Relaxed structures from a DFT study of interstitial O in a stack of amorphous HfO2 between W(110) electrodes

They can include metastable forms and reference structures, such as a clean host or a free molecule. Learned potentials proposed many of the starting structures, and made any amorphous part.

A periodic cell (Hf52O105W80), relaxed in r2SCAN:
237
Lattice="10.3903 0 0 -0.9665 10.9352 0 0.1414 0.2053 28.308" pbc="T T T"
W 7.905 0.459 0.123
W 5.196 1.185 0.141
W 2.583 1.863 0.099
W -0.092 2.64 0.117
W 4.944 3.913 0.051
W 7.395 5.872 0.099
W 4.463 9.412 0.122
W 1.813 10.093 0.067
W 0.815 6.326 2.141
W 0.549 9.057 2.146
W 6.133 4.941 2.223
W 3.479 5.645 2.194
W 8.574 7.017 2.218
W 5.901 7.673 2.195
W 3.233 8.315 2.191
W 8.316 9.724 2.229
W 3.976 0.183 2.287
W 1.297 0.862 2.25
W 9.03 1.535 2.273
W 6.406 2.236 2.27
W 3.739 2.935 2.26
W 1.052 3.599 2.251
W 8.8 4.27 2.273
W 5.671 10.407 2.267
W 1.865 9.937 4.329
W 2.013 7.33 4.444
W 7.834 0.523 4.5
W 5.172 1.203 4.505
W 2.518 1.967 4.47
W -0.166 2.591 4.527
W 7.573 3.259 4.516
W 4.931 3.94 4.49
W 2.258 4.635 4.466
W -0.397 5.304 4.477
W 7.336 5.991 4.453
W 4.689 6.656 4.452
W -0.636 8.037 4.454
W 7.104 8.724 4.463
W 4.457 9.384 4.456
W -0.895 10.777 4.51
O 1.958 0.307 5.505
W 3.925 0.215 6.749
W 8.788 4.288 6.716
W 3.456 5.67 6.719
W 0.805 6.373 6.697
W 8.502 7.008 6.665
W 5.861 7.68 6.669
W 3.169 8.389 6.69
W 8.275 9.766 6.749
W 5.618 10.454 6.687
W 8.985 1.567 6.824
W 6.383 2.222 6.785
W 3.709 2.93 6.765
W 1.074 3.615 6.766
W 6.135 4.933 6.761
W 0.534 9.019 6.809
W 1.142 0.966 7.153
W 9.592 7.931 8.844
W 4.443 9.443 8.798
W 4.875 3.944 8.907
W 2.284 4.736 8.865
W -0.42 5.322 8.885
W 7.331 5.907 8.875
W 4.596 6.8 8.87
W 7.016 8.738 8.851
W 5.092 1.178 8.95
W 2.032 7.387 9.041
W 1.731 10.082 9.016
W 7.752 0.476 9.091
W -0.095 2.768 9.093
W 9.467 10.755 9.084
W 2.558 1.92 9.245
W 7.679 3.203 9.188
O 5.638 5.522 10.15
O 8.197 8.441 10.584
O 1.765 8.723 10.737
O 4.115 1.735 10.777
O 1.093 2.331 10.866
O 7.947 0.423 11.134
O 7.54 3.011 11.173
O -0.782 10.848 11.312
Hf -0.244 8.784 11.394
Hf 3.769 9.094 11.52
Hf 9.358 1.849 11.611
Hf 0.519 5.191 11.64
Hf 5.984 1.666 11.778
Hf 6.892 9.373 11.986
O 5.523 7.87 12.095
Hf 1.98 0.903 12.219
O 2.425 5.324 12.225
Hf 5.409 5.776 12.159
O 5.069 10.464 12.298
O -0.038 6.972 12.35
O 7.24 5.624 12.53
O 2.569 10.525 12.484
O 5.358 3.66 12.553
O 9.73 3.74 12.574
O 3.067 7.968 13.12
O 8.774 8.76 13.078
O 7.547 1.866 13.333
O 0.085 1.413 13.426
O 2.443 2.467 13.424
Hf 7.697 3.928 13.56
O 0.518 10.184 13.618
O 5.068 1.465 13.8
O 7.078 10.266 13.81
Hf 2.463 6.176 14.046
O 0.511 5.315 14.077
O 4.554 5.625 14.084
Hf 4.215 3.217 14.345
Hf 9.587 7.147 14.325
Hf 2.322 9.448 14.255
Hf 0.661 3.306 14.44
Hf 9.03 10.509 14.41
Hf 6.6 0.5 14.672
O 8.252 5.722 14.828
O 1.174 7.704 14.761
O 9.057 3.324 15.055
O 6.243 3.748 15.089
O 2.516 4.348 15.143
O 4.216 9.965 15.142
O 9.086 8.815 15.617
Hf 5.434 6.098 15.924
O 3.451 7.182 15.878
O 6.123 8.019 15.924
O 8.626 0.243 15.956
O 0.824 0.719 16.102
O 3.512 2.087 16.074
O 1.824 9.574 16.283
O -0.265 6.501 16.417
Hf 9.085 4.821 16.539
O 6.389 1.378 16.557
O 0.506 3.595 16.582
O 4.531 4.44 16.749
Hf 4.29 8.817 16.856
Hf 1.355 7.579 16.963
Hf 7.596 9.111 16.964
Hf 2.661 0.627 17.118
O 7.027 5.281 17.059
Hf 6.225 3.309 17.184
Hf 9.706 1.389 17.252
Hf 2.549 3.987 17.275
O 8.372 2.988 17.61
O 5.834 9.729 17.819
O 3.413 10.592 17.822
O 2.055 5.876 17.854
O 5.097 6.8 17.994
O 2.005 2.276 18.196
O 7.864 7.708 18.311
O 8.428 10.515 18.279
Hf 6.051 0.566 18.491
O 3.003 8.201 18.459
O 0.459 8.225 18.597
O 5.154 2.363 18.66
O 9.014 5.38 18.768
Hf 6.728 6.091 19.028
O 3.506 4.354 19.179
O 1.235 11.027 19.159
O 9.932 1.712 19.36
O 6.759 4.083 19.424
Hf 3.396 6.383 19.512
Hf 9.447 7.354 19.623
Hf 8.942 3.56 19.692
O 7.461 1.018 19.843
Hf 2.638 9.733 19.756
O 0.667 3.828 19.94
Hf 1.605 1.914 20.165
O 4.217 10.868 20.246
Hf 8.202 10.847 20.317
Hf 4.88 3.585 20.429
O 5.194 5.943 20.482
O 9.144 9.067 20.671
O 7.569 6.876 20.796
O 3.459 2.082 20.995
O 3.944 8.264 21.044
O 2.346 5.967 21.107
O -0.213 6.511 21.248
O 6.562 9.667 21.333
O 0.598 0.417 21.366
O 9.044 4.277 21.489
O 1.653 9.463 21.499
Hf 6.503 0.599 21.738
Hf 0.885 4.841 21.707
O 6.188 2.582 21.757
Hf 5.793 7.765 21.765
O 8.572 1.135 22.096
O 1.328 2.8 22.243
O 4.246 4.065 22.408
Hf -0.215 9.346 22.394
Hf 8.542 5.93 22.676
O 4.688 0.206 22.763
Hf 10.287 1.482 23.039
O 6.486 6.159 23.018
Hf 3.119 9.231 22.997
Hf 3.5 2.167 23.129
O 9.26 7.782 23.255
Hf 5.996 4.081 23.46
O 4.978 8.5 23.491
O 0.034 5.3 23.624
O 7.962 4.09 23.721
O 9.173 10.513 23.748
O 1.162 8.8 23.866
O 2.086 0.972 24.105
O 5.297 2.294 24.309
O 10.178 2.556 24.711
O 2.842 3.503 24.71
O 2.158 6.497 24.815
Hf 0.252 7.092 24.806
O 6.361 10.874 24.859
O 3.143 9.665 24.973
O 8.644 6.16 25.085
O 5.486 4.841 25.234
Hf 9.164 4.177 25.428
Hf 3.496 5.341 25.641
Hf 5.018 9.217 25.637
Hf 1.151 10.177 25.608
Hf 8.226 10.165 25.665
Hf 6.457 1.521 25.8
Hf 1.564 2.357 25.832
O 7.042 8.495 25.783
Hf 6.729 6.452 25.857
O -0.488 8.829 25.87
O 4.738 7.14 25.979
O 7.685 3.063 26.128
O 0.453 0.412 26.162
O 2.888 0.884 26.678
O 0.521 4.173 26.678
O 4.461 10.983 26.748
O 0.484 6.9 26.973
W -0.529 8.328 28.129
W 7.753 3.385 28.22
W 4.767 6.93 28.203
W 2.167 7.535 28.237
W 7.218 8.849 28.241
W 2.499 4.701 28.252
W -0.256 5.477 28.27
W -0.764 11.085 28.254

A periodic cell (Hf52O105W80), relaxed in r2SCAN:
237
Lattice="10.3903 0 0 -0.9665 10.9352 0 0.1414 0.2053 28.308" pbc="T T T"
W 7.878 0.46 0.11
W 5.182 1.19 0.137
W 2.559 1.862 0.101
W -0.111 2.637 0.109
W 4.915 3.916 0.061
W 7.374 5.866 0.104
W 4.434 9.41 0.125
W 1.791 10.093 0.074
W 0.804 6.322 2.143
W 8.992 1.539 2.24
W 1.033 3.598 2.248
W 6.112 4.933 2.223
W 3.456 5.646 2.208
W 8.554 7.003 2.215
W 5.872 7.664 2.198
W 3.209 8.332 2.212
W 0.526 9.06 2.152
W 8.273 9.703 2.192
W 3.97 0.18 2.277
W 1.286 0.853 2.258
W 6.385 2.231 2.269
W 3.716 2.921 2.269
W 8.784 4.262 2.271
W 5.644 10.401 2.26
W -0.674 7.989 4.434
W 1.859 10.017 4.371
W 9.389 10.809 4.372
W 7.794 0.515 4.492
W 5.15 1.199 4.512
W 2.511 1.927 4.497
W -0.153 2.558 4.521
W 7.569 3.248 4.509
W 4.922 3.927 4.496
W 2.252 4.615 4.464
W -0.406 5.29 4.476
W 7.322 5.973 4.457
W 4.674 6.646 4.455
W 1.99 7.346 4.464
W 7.083 8.706 4.461
W 4.446 9.378 4.463
O 0.441 10.481 5.656
W 3.71 2.899 6.744
W 8.788 4.256 6.71
W 3.454 5.651 6.722
W 0.808 6.318 6.705
W 8.515 6.995 6.675
W 5.862 7.656 6.673
W 3.187 8.368 6.704
W 5.626 10.437 6.695
W 3.955 0.211 6.768
W 8.996 1.546 6.8
W 6.392 2.204 6.789
W 1.078 3.601 6.765
W 6.138 4.92 6.753
W 8.236 9.732 6.775
W 0.596 8.962 6.905
W 1.255 0.969 7.003
W 4.473 9.423 8.806
W 4.896 3.924 8.886
W 2.292 4.708 8.871
W 9.968 5.284 8.881
W 7.329 5.882 8.869
W 4.597 6.784 8.879
W 9.581 7.865 8.885
W 7.033 8.724 8.864
W 5.112 1.182 8.985
W -0.082 2.707 9.049
W 1.768 10.085 9.03
W -0.858 10.801 9.011
W 7.78 0.471 9.099
W 2.04 7.358 9.066
W 2.572 1.91 9.24
W 7.685 3.182 9.205
O 5.638 5.486 10.145
O 8.212 8.471 10.593
O 1.789 8.718 10.727
O 4.041 1.67 10.846
O 1.124 2.334 10.855
O 8.004 0.407 11.134
O 7.564 3.001 11.179
O -0.724 10.868 11.3
Hf -0.225 8.818 11.39
Hf 3.8 9.082 11.535
Hf 9.409 1.842 11.598
Hf 0.528 5.219 11.636
Hf 5.979 1.678 11.785
Hf 6.916 9.384 12.009
Hf 5.416 5.778 12.149
O 5.549 7.871 12.107
Hf 2.051 0.92 12.201
O 2.431 5.326 12.226
O 5.095 10.47 12.304
O -0.02 6.999 12.352
O 5.361 3.655 12.546
O 7.249 5.616 12.514
O 2.595 10.491 12.488
O 9.752 3.746 12.557
O 3.086 7.96 13.122
O 8.802 8.789 13.08
O 7.544 1.865 13.336
O 0.099 1.428 13.426
O 2.461 2.475 13.43
Hf 7.712 3.925 13.548
O 0.549 10.215 13.634
O 5.067 1.465 13.81
O 7.097 10.27 13.833
Hf 2.473 6.178 14.047
O 0.517 5.327 14.071
O 4.567 5.622 14.077
Hf 9.598 7.162 14.324
Hf 2.337 9.442 14.263
Hf 4.229 3.224 14.352
Hf 0.671 3.316 14.426
Hf 9.059 10.534 14.421
Hf 6.61 0.503 14.676
O 8.258 5.738 14.819
O 1.187 7.706 14.763
O 9.067 3.338 15.04
O 6.259 3.756 15.084
O 2.525 4.354 15.14
O 4.227 9.964 15.148
O 9.102 8.825 15.619
Hf 5.451 6.098 15.915
O 3.464 7.186 15.872
O 6.138 8.02 15.925
O 8.642 0.262 15.969
O 0.834 0.713 16.101
O 3.51 2.101 16.091
O 1.826 9.576 16.289
O -0.259 6.509 16.417
Hf 9.092 4.827 16.527
O 6.391 1.384 16.557
O 0.513 3.6 16.569
O 4.542 4.442 16.742
Hf 4.306 8.812 16.859
Hf 1.365 7.579 16.964
Hf 7.61 9.121 16.962
Hf 2.667 0.624 17.121
O 7.039 5.285 17.056
Hf 6.236 3.313 17.185
Hf 9.728 1.396 17.263
Hf 2.556 3.975 17.267
O 8.386 2.992 17.603
O 2.066 5.872 17.842
O 5.847 9.738 17.816
O 3.419 10.587 17.822
O 5.106 6.802 17.989
O 1.975 2.27 18.188
O 7.871 7.715 18.31
O 8.447 10.517 18.285
Hf 6.051 0.568 18.49
O 3.014 8.197 18.457
O 0.476 8.223 18.607
O 5.158 2.366 18.658
O 9.02 5.388 18.766
Hf 6.734 6.096 19.024
O 3.503 4.344 19.172
O 1.243 11.029 19.161
O 9.927 1.717 19.375
O 6.765 4.085 19.417
Hf 3.398 6.375 19.503
Hf 9.453 7.356 19.622
Hf 8.945 3.569 19.689
O 7.459 1.012 19.843
Hf 2.64 9.726 19.756
O 0.67 3.833 19.941
Hf 1.605 1.914 20.166
O 4.215 10.867 20.245
Hf 8.201 10.847 20.319
Hf 4.883 3.588 20.426
O 5.194 5.934 20.474
O 9.142 9.067 20.672
O 7.568 6.877 20.795
O 3.458 2.084 20.993
O 3.944 8.264 21.044
O 2.345 5.967 21.098
O -0.212 6.518 21.254
O 6.56 9.666 21.338
O 0.599 0.416 21.367
O 9.046 4.282 21.488
O 1.651 9.458 21.498
Hf 6.499 0.599 21.738
Hf 0.884 4.845 21.707
O 6.187 2.584 21.753
Hf 5.79 7.766 21.766
O 8.569 1.135 22.1
O 1.326 2.801 22.243
O 4.241 4.066 22.404
Hf -0.217 9.343 22.392
Hf 8.538 5.932 22.674
O 4.684 0.205 22.762
Hf 10.284 1.482 23.038
O 6.481 6.159 23.014
Hf 3.116 9.231 22.998
Hf 3.492 2.171 23.125
O 9.251 7.784 23.259
Hf 5.99 4.083 23.457
O 4.972 8.497 23.494
O 0.026 5.301 23.626
O 7.956 4.093 23.717
O 9.171 10.512 23.746
O 1.157 8.798 23.866
O 2.081 0.971 24.107
O 5.288 2.296 24.304
O 10.171 2.557 24.71
O 2.834 3.504 24.709
O 2.149 6.495 24.818
Hf 0.243 7.092 24.809
O 6.351 10.869 24.856
O 3.133 9.666 24.974
O 8.635 6.16 25.091
O 5.474 4.846 25.227
Hf 9.155 4.177 25.426
Hf 3.485 5.339 25.645
Hf 5.006 9.215 25.643
Hf 1.143 10.179 25.603
Hf 8.218 10.161 25.657
Hf 6.446 1.517 25.791
Hf 1.556 2.358 25.831
O 7.03 8.495 25.799
Hf 6.717 6.449 25.862
O -0.496 8.83 25.867
O 4.726 7.139 25.985
O 7.662 3.072 26.117
O 0.441 0.41 26.158
O 2.874 0.884 26.682
O 0.517 4.184 26.679
O 4.449 10.985 26.746
O 0.473 6.902 26.977
W -0.543 8.331 28.133
W 7.729 3.389 28.199
W 2.47 4.693 28.25
W 4.737 6.927 28.21
W 2.141 7.526 28.247
W 7.196 8.837 28.233
W -0.783 11.087 28.246
W -0.278 5.476 28.271

A periodic cell (Hf52O105W80), relaxed in r2SCAN:
237
Lattice="10.3903 0 0 -0.9665 10.9352 0 0.1414 0.2053 28.308" pbc="T T T"
W 7.87 0.473 0.116
W 2.549 1.873 0.104
W -0.125 2.653 0.114
W 4.901 3.921 0.058
W 7.36 5.891 0.101
W 4.418 9.433 0.121
W 1.763 10.129 0.068
W 5.154 1.201 0.152
W 0.771 6.337 2.14
W 6.096 4.945 2.204
W 3.426 5.661 2.171
W 8.538 7.009 2.212
W 5.858 7.691 2.177
W 3.131 8.397 2.181
W 0.503 9.073 2.164
W 8.276 9.717 2.218
W 3.928 0.193 2.304
W 1.271 0.864 2.268
W 9.001 1.534 2.265
W 6.382 2.237 2.275
W 3.713 2.93 2.28
W 1.035 3.602 2.251
W 8.77 4.264 2.271
W 5.626 10.422 2.266
W 4.508 6.814 4.267
W 7.349 5.959 4.449
W 1.95 7.372 4.448
W 7.072 8.712 4.448
W 7.821 0.507 4.499
W 5.152 1.208 4.519
W 2.485 1.891 4.514
W -0.15 2.547 4.51
W 7.589 3.219 4.519
W 4.92 3.91 4.49
W 2.242 4.624 4.459
W -0.41 5.29 4.47
W -0.674 8.031 4.454
W 4.4 9.419 4.461
W 1.733 10.094 4.491
W -0.895 10.759 4.498
O 5.54 5.697 5.521
W 3.916 0.17 6.744
W 1.077 3.55 6.734
W 8.826 4.233 6.725
W 0.817 6.332 6.692
W 8.524 6.97 6.686
W 5.874 7.657 6.708
W 3.166 8.36 6.707
W 0.551 9.046 6.747
W 8.292 9.734 6.72
W 5.639 10.383 6.673
W 1.296 0.851 6.797
W 9.025 1.512 6.79
W 6.403 2.155 6.824
W 3.714 2.876 6.777
W 3.415 5.618 6.762
W 6.276 4.755 7.078
W 2.274 4.694 8.834
W 9.62 7.898 8.845
W 7.051 8.709 8.834
W 4.484 9.399 8.809
W 5.177 1.088 8.933
W -0.395 5.264 8.873
W 4.615 6.7 8.873
W -0.055 2.638 9.012
W 7.37 5.873 9.008
W 2.023 7.372 9.044
W 1.779 10.081 9.026
W -0.839 10.762 8.957
W 7.813 0.426 9.081
W 4.78 3.814 9.052
W 2.556 1.778 9.197
W 7.773 3.154 9.225
O 5.617 5.45 10.228
O 4.343 2.132 10.551
O 8.21 8.352 10.591
O 1.791 8.728 10.729
O 1.117 2.307 10.848
O 8.004 0.394 11.134
O 7.591 2.977 11.178
O -0.75 10.816 11.272
Hf -0.232 8.771 11.364
Hf 3.798 9.104 11.526
Hf 9.416 1.821 11.591
Hf 0.523 5.188 11.626
Hf 6.063 1.643 11.772
Hf 6.933 9.352 11.981
O 5.548 7.871 12.12
Hf 1.958 0.878 12.23
O 2.418 5.316 12.227
Hf 5.48 5.789 12.206
O 5.107 10.461 12.296
O -0.014 6.968 12.351
O 7.325 5.63 12.525
O 2.602 10.569 12.472
O 5.475 3.67 12.615
O 9.764 3.719 12.562
O 3.074 7.974 13.114
O 8.798 8.758 13.07
O 7.59 1.838 13.332
O 0.104 1.389 13.416
O 2.468 2.459 13.407
Hf 7.706 3.909 13.566
O 0.537 10.172 13.62
O 5.102 1.459 13.778
O 7.089 10.234 13.82
Hf 2.47 6.172 14.04
O 0.514 5.311 14.091
O 4.568 5.62 14.097
Hf 9.599 7.131 14.32
Hf 2.337 9.452 14.252
Hf 4.243 3.2 14.352
Hf 0.68 3.304 14.431
Hf 9.038 10.488 14.414
Hf 6.624 0.492 14.675
O 8.261 5.705 14.837
O 1.184 7.701 14.758
O 9.079 3.304 15.054
O 6.27 3.717 15.111
O 2.529 4.339 15.136
O 4.228 9.967 15.139
O 9.091 8.801 15.617
O 8.636 0.237 15.948
Hf 5.433 6.1 15.946
O 3.455 7.18 15.883
O 6.124 8.018 15.927
O 0.833 0.712 16.105
O 3.534 2.065 16.058
O 1.845 9.57 16.277
O -0.258 6.496 16.417
Hf 9.095 4.813 16.538
O 6.406 1.366 16.569
O 0.52 3.592 16.581
O 4.536 4.425 16.746
Hf 4.287 8.822 16.855
Hf 1.36 7.576 16.96
Hf 7.597 9.106 16.965
Hf 2.671 0.627 17.118
O 7.03 5.279 17.066
Hf 9.708 1.389 17.243
Hf 6.236 3.302 17.194
Hf 2.555 3.995 17.276
O 8.38 2.99 17.611
O 5.834 9.721 17.824
O 3.417 10.592 17.828
O 2.057 5.876 17.857
O 5.097 6.794 18
O 2.03 2.28 18.196
O 7.864 7.705 18.312
O 8.419 10.519 18.276
Hf 6.058 0.561 18.499
O 3.003 8.201 18.46
O 0.456 8.228 18.588
O 5.157 2.356 18.665
O 9.019 5.381 18.77
Hf 6.731 6.088 19.035
O 3.515 4.36 19.179
O 1.235 11.027 19.158
O 9.94 1.713 19.352
O 6.763 4.08 19.429
Hf 3.399 6.388 19.52
Hf 9.45 7.356 19.622
Hf 8.948 3.56 19.693
Hf 2.64 9.734 19.758
O 7.463 1.025 19.85
O 0.671 3.829 19.941
Hf 1.609 1.916 20.162
O 4.22 10.866 20.254
Hf 8.203 10.854 20.316
Hf 4.881 3.581 20.431
O 5.197 5.946 20.487
O 9.142 9.073 20.663
O 7.571 6.878 20.799
O 3.459 2.083 20.996
O 3.94 8.263 21.04
O 2.344 5.966 21.11
O -0.212 6.521 21.251
O 6.562 9.671 21.338
O 0.598 0.422 21.365
O 9.048 4.283 21.489
O 1.647 9.463 21.498
Hf 6.503 0.601 21.75
Hf 0.88 4.846 21.711
O 6.185 2.583 21.765
Hf 5.788 7.771 21.768
O 8.575 1.142 22.097
O 1.33 2.806 22.244
O 4.24 4.068 22.406
Hf -0.223 9.349 22.39
Hf 8.533 5.935 22.673
O 4.678 0.214 22.767
Hf 10.289 1.49 23.041
O 6.477 6.169 23.019
Hf 3.107 9.241 23
Hf 3.492 2.177 23.131
O 9.244 7.79 23.253
Hf 5.984 4.09 23.467
O 4.964 8.51 23.49
O 0.02 5.309 23.627
O 7.952 4.099 23.716
O 9.168 10.519 23.746
O 1.147 8.809 23.866
O 2.068 0.984 24.105
O 5.283 2.306 24.315
O 10.162 2.57 24.709
O 2.827 3.516 24.711
O 2.136 6.51 24.819
Hf 0.229 7.104 24.809
O 6.338 10.888 24.841
O 3.12 9.681 24.974
O 8.624 6.169 25.087
O 5.466 4.861 25.231
Hf 9.147 4.188 25.428
Hf 3.477 5.359 25.643
Hf 4.995 9.233 25.64
Hf 1.124 10.192 25.598
Hf 8.201 10.183 25.655
Hf 6.448 1.53 25.805
Hf 1.548 2.373 25.833
O 7.018 8.516 25.789
Hf 6.709 6.471 25.859
O -0.513 8.845 25.863
O 4.715 7.157 25.972
O 7.647 3.1 26.124
O 0.425 0.427 26.164
O 2.861 0.897 26.676
O 0.515 4.201 26.682
O 4.443 11.002 26.751
O 0.447 6.918 26.975
W -0.559 8.353 28.128
W 7.719 3.395 28.218
W 2.446 4.7 28.236
W 4.714 6.958 28.197
W 2.128 7.55 28.241
W 7.191 8.863 28.234
W -0.294 5.487 28.27
W -0.794 11.098 28.254

A periodic cell (Hf52O105W80), relaxed in r2SCAN:
237
Lattice="10.3903 0 0 -0.9665 10.9352 0 0.1414 0.2053 28.308" pbc="T T T"
W 7.899 0.459 0.097
W 2.558 1.846 0.114
W -0.113 2.631 0.113
W 4.91 3.902 0.059
W 7.381 5.854 0.085
W 4.423 9.4 0.113
W 1.789 10.089 0.085
W 5.165 1.182 0.155
W 0.793 6.318 2.14
W 5.899 7.642 2.146
W 6.11 4.923 2.214
W 3.458 5.635 2.194
W 8.555 6.996 2.204
W 3.188 8.338 2.22
W 0.525 9.051 2.157
W 8.301 9.704 2.204
W 5.672 10.393 2.229
W 3.947 0.169 2.315
W 1.277 0.851 2.271
W 9.006 1.521 2.266
W 6.376 2.219 2.277
W 3.707 2.916 2.275
W 1.037 3.582 2.253
W 8.777 4.253 2.266
W 4.57 9.284 4.305
W 7.319 5.968 4.442
W 4.672 6.638 4.445
W 1.972 7.322 4.438
W -0.657 8.022 4.445
W 7.11 8.697 4.435
W 7.812 0.517 4.501
W 5.176 1.241 4.497
W 2.478 1.895 4.521
W -0.166 2.555 4.512
W 7.57 3.247 4.516
W 4.91 3.916 4.491
W 2.235 4.624 4.459
W -0.411 5.286 4.472
W 1.674 10.084 4.474
W -0.91 10.758 4.495
O 3.349 10.011 5.638
W 1.053 3.594 6.75
W 8.774 4.267 6.708
W 3.429 5.652 6.718
W 0.775 6.34 6.693
W 8.5 7.001 6.658
W 5.852 7.672 6.667
W 3.106 8.314 6.736
W 8.246 9.767 6.745
W 5.678 10.461 6.719
W 1.244 0.891 6.807
W 8.987 1.57 6.797
W 6.375 2.215 6.805
W 3.688 2.952 6.757
W 6.129 4.934 6.753
W 0.499 9.052 6.774
W 3.794 0.377 6.983
W 9.574 7.921 8.847
W 4.473 9.461 8.8
W 4.895 3.955 8.904
W 2.281 4.711 8.874
W 9.957 5.311 8.87
W 7.322 5.911 8.86
W 4.576 6.796 8.865
W 7.032 8.714 8.873
W -0.085 2.686 9.002
W 2.011 7.392 9.045
W 1.693 10.067 8.984
W -0.851 10.824 8.982
W 7.776 0.474 9.085
W 5.101 1.212 9.06
W 7.655 3.2 9.217
W 2.546 2.019 9.268
O 5.636 5.536 10.142
O 8.213 8.472 10.603
O 1.797 8.731 10.73
O 1.098 2.328 10.846
O 3.856 1.659 10.9
O 8.045 0.387 11.128
O 7.572 2.999 11.193
O -0.672 10.868 11.29
Hf -0.216 8.815 11.367
Hf 3.813 9.103 11.529
Hf 9.419 1.843 11.586
Hf 0.53 5.222 11.63
Hf 5.957 1.711 11.804
Hf 6.93 9.398 12.021
O 5.553 7.884 12.098
Hf 2.086 0.938 12.21
O 2.429 5.336 12.223
Hf 5.402 5.794 12.15
O -0.025 7 12.342
O 5.107 10.489 12.328
O 5.317 3.662 12.526
O 9.753 3.756 12.549
O 7.231 5.614 12.518
O 2.603 10.484 12.488
O 3.095 7.964 13.116
O 8.835 8.816 13.081
O 7.524 1.87 13.33
O 0.072 1.441 13.425
O 2.443 2.49 13.448
Hf 7.721 3.931 13.544
O 0.58 10.278 13.683
O 5.05 1.477 13.813
O 7.108 10.271 13.848
Hf 2.471 6.189 14.044
O 0.515 5.337 14.067
O 4.563 5.628 14.08
Hf 9.601 7.172 14.32
Hf 2.346 9.445 14.267
Hf 4.225 3.242 14.369
Hf 0.666 3.327 14.426
Hf 9.075 10.552 14.435
Hf 6.606 0.502 14.665
O 8.257 5.75 14.816
O 1.186 7.719 14.757
O 9.061 3.351 15.036
O 6.258 3.76 15.072
O 2.517 4.368 15.144
O 4.226 9.969 15.152
O 9.103 8.829 15.623
Hf 5.449 6.108 15.916
O 3.461 7.194 15.872
O 6.135 8.027 15.925
O 8.643 0.272 15.977
O 0.832 0.714 16.111
O 3.501 2.108 16.094
O 1.836 9.574 16.298
O -0.256 6.512 16.412
Hf 9.089 4.836 16.527
O 6.384 1.386 16.55
O 0.507 3.602 16.569
O 4.539 4.438 16.724
Hf 4.301 8.819 16.864
Hf 1.364 7.584 16.965
Hf 7.609 9.127 16.961
Hf 2.666 0.625 17.125
O 7.035 5.287 17.052
Hf 6.236 3.314 17.178
Hf 9.729 1.4 17.273
Hf 2.551 3.978 17.268
O 8.383 2.995 17.602
O 2.066 5.877 17.844
O 5.845 9.739 17.819
O 3.42 10.595 17.828
O 5.102 6.8 17.986
O 1.97 2.272 18.19
O 7.869 7.718 18.308
O 8.447 10.519 18.29
Hf 6.055 0.573 18.489
O 3.014 8.201 18.462
O 0.473 8.225 18.606
O 5.162 2.371 18.655
O 9.018 5.391 18.763
Hf 6.733 6.098 19.024
O 3.508 4.348 19.166
O 1.244 11.032 19.164
O 9.925 1.721 19.381
O 6.766 4.089 19.419
Hf 3.397 6.378 19.503
Hf 9.45 7.36 19.623
Hf 8.944 3.573 19.69
O 7.461 1.015 19.846
Hf 2.644 9.732 19.76
O 0.671 3.836 19.94
Hf 1.603 1.916 20.169
O 4.219 10.873 20.245
Hf 8.2 10.848 20.323
Hf 4.883 3.59 20.426
O 5.194 5.94 20.474
O 9.143 9.069 20.676
O 7.568 6.879 20.794
O 3.458 2.088 20.992
O 3.944 8.269 21.046
O 2.349 5.966 21.1
O -0.212 6.513 21.249
O 6.56 9.667 21.338
O 0.598 0.418 21.37
O 9.044 4.28 21.489
O 1.651 9.462 21.501
Hf 6.501 0.6 21.741
Hf 0.887 4.845 21.706
O 6.187 2.585 21.751
Hf 5.79 7.766 21.766
O 8.568 1.136 22.104
O 1.326 2.802 22.245
O 4.243 4.066 22.406
Hf -0.216 9.348 22.396
Hf 8.541 5.931 22.675
O 4.682 0.207 22.761
Hf 10.283 1.484 23.042
O 6.485 6.159 23.016
Hf 3.116 9.233 22.999
Hf 3.496 2.168 23.127
O 9.259 7.783 23.254
Hf 5.994 4.079 23.456
O 4.971 8.496 23.493
O 0.031 5.299 23.624
O 7.96 4.088 23.718
O 9.172 10.514 23.751
O 1.159 8.8 23.87
O 2.085 0.97 24.11
O 5.295 2.292 24.304
O 10.172 2.553 24.717
O 2.838 3.5 24.713
O 2.153 6.493 24.811
Hf 0.246 7.091 24.804
O 6.349 10.871 24.846
O 3.138 9.675 24.974
O 8.637 6.159 25.079
O 5.473 4.845 25.222
Hf 9.154 4.177 25.428
Hf 3.488 5.338 25.642
Hf 5.009 9.214 25.64
Hf 1.143 10.174 25.606
Hf 8.212 10.168 25.666
Hf 6.454 1.514 25.797
Hf 1.56 2.352 25.835
Hf 6.719 6.453 25.848
O 7.03 8.494 25.779
O -0.498 8.826 25.873
O 4.726 7.138 25.978
O 7.658 3.079 26.123
O 0.448 0.407 26.162
O 2.878 0.873 26.688
O 0.516 4.168 26.684
O 4.465 10.989 26.758
O 0.482 6.896 26.968
W -0.541 8.322 28.122
W 7.732 3.377 28.209
W 4.737 6.923 28.2
W 2.14 7.523 28.245
W 7.201 8.837 28.228
W 2.472 4.685 28.254
W -0.271 5.471 28.267
W -0.779 11.083 28.252
